Relaxed structures: Ge0.875Sn0.125/Si0.875Sn0.125 on Si0.375Ge0.625(001)

Each layer is strained to the substrate's lattice, and an alloy is one quasirandom cell.

A superlattice of the two layers (Ge43Si43Sn10), relaxed in r2SCAN:
96
Lattice="7.8743 0 0 0 7.8743 0 0 0 34.4378" pbc="T T T"
Ge 7.849 3.961 0.662
Ge 7.858 7.852 0.69
Ge 3.961 4.064 0.789
Ge 3.955 7.75 0.819
Ge 1.932 3.985 2.123
Ge 5.944 3.978 2.207
Ge 1.933 7.826 2.178
Ge 5.945 7.83 2.22
Ge 1.892 1.996 3.501
Ge 5.99 1.969 3.597
Ge 1.948 5.874 3.661
Ge 5.929 5.9 3.722
Ge 0.053 1.993 5.077
Sn 3.894 1.986 5.096
Ge 0.027 5.883 5.139
Ge 3.914 5.872 5.142
Ge 0.104 0.005 6.502
Ge 0.029 3.935 6.598
Ge 3.812 7.795 6.612
Ge 3.921 3.996 6.708
Sn 5.93 0.053 8.039
Ge 5.946 3.911 8.059
Ge 1.94 3.965 8.141
Ge 1.922 7.836 8.126
Ge 1.892 1.962 9.532
Ge 6.002 2.065 9.609
Ge 1.945 5.902 9.658
Sn 5.903 5.838 9.751
Ge 0.031 1.989 11.116
Sn 3.924 1.984 11.121
Ge 0.104 5.891 11.225
Ge 3.813 5.888 11.246
Ge 0.025 0.008 12.597
Ge 0.049 3.931 12.635
Ge 3.89 3.987 12.742
Ge 3.912 7.82 12.705
Ge 5.938 3.963 14.077
Ge 5.938 7.843 14.066
Ge 1.936 7.871 14.126
Ge 1.935 3.938 14.172
Ge 5.993 1.96 15.471
Ge 1.88 1.955 15.557
Ge 1.955 5.916 15.603
Ge 5.92 5.909 15.562
Ge 3.954 5.912 17.044
Ge 7.857 5.911 17.023
Sn 3.963 1.955 17.054
Ge 7.848 1.955 17.055
Si 7.851 3.967 18.412
Si 7.86 7.835 18.44
Si 3.963 4.03 18.521
Si 3.954 7.773 18.55
Si 1.937 3.978 19.748
Si 5.942 3.971 19.842
Si 1.937 7.82 19.807
Si 5.942 7.829 19.853
Si 1.856 1.991 21.013
Si 6.026 1.964 21.129
Si 1.955 5.864 21.191
Si 5.924 5.897 21.259
Si 0.064 1.986 22.52
Sn 3.886 1.983 22.53
Si 0.032 5.879 22.563
Si 3.909 5.868 22.589
Si 0.144 7.867 23.827
Si 0.036 3.939 23.934
Si 3.785 7.764 23.965
Si 3.919 4.019 24.071
Sn 5.942 0.069 25.282
Si 5.953 3.883 25.29
Si 1.935 3.969 25.395
Si 1.919 7.834 25.386
Si 1.859 1.968 26.68
Si 6.034 2.098 26.777
Si 1.94 5.901 26.822
Sn 5.911 5.803 26.938
Si 0.038 2.002 28.194
Sn 3.918 1.995 28.198
Si 0.142 5.896 28.316
Si 3.782 5.891 28.332
Si 0.03 0.009 29.573
Si 0.06 3.945 29.619
Si 3.883 4.026 29.749
Si 3.908 7.795 29.703
Si 5.944 7.842 30.945
Si 1.929 0 31.014
Si 5.945 3.976 30.959
Si 1.931 3.945 31.07
Si 6.019 1.966 32.238
Si 1.855 1.958 32.337
Si 1.946 5.922 32.404
Si 5.929 5.915 32.359
Sn 3.965 1.96 33.748
Si 7.846 1.96 33.729
Si 3.953 5.919 33.729
Si 7.859 5.917 33.723
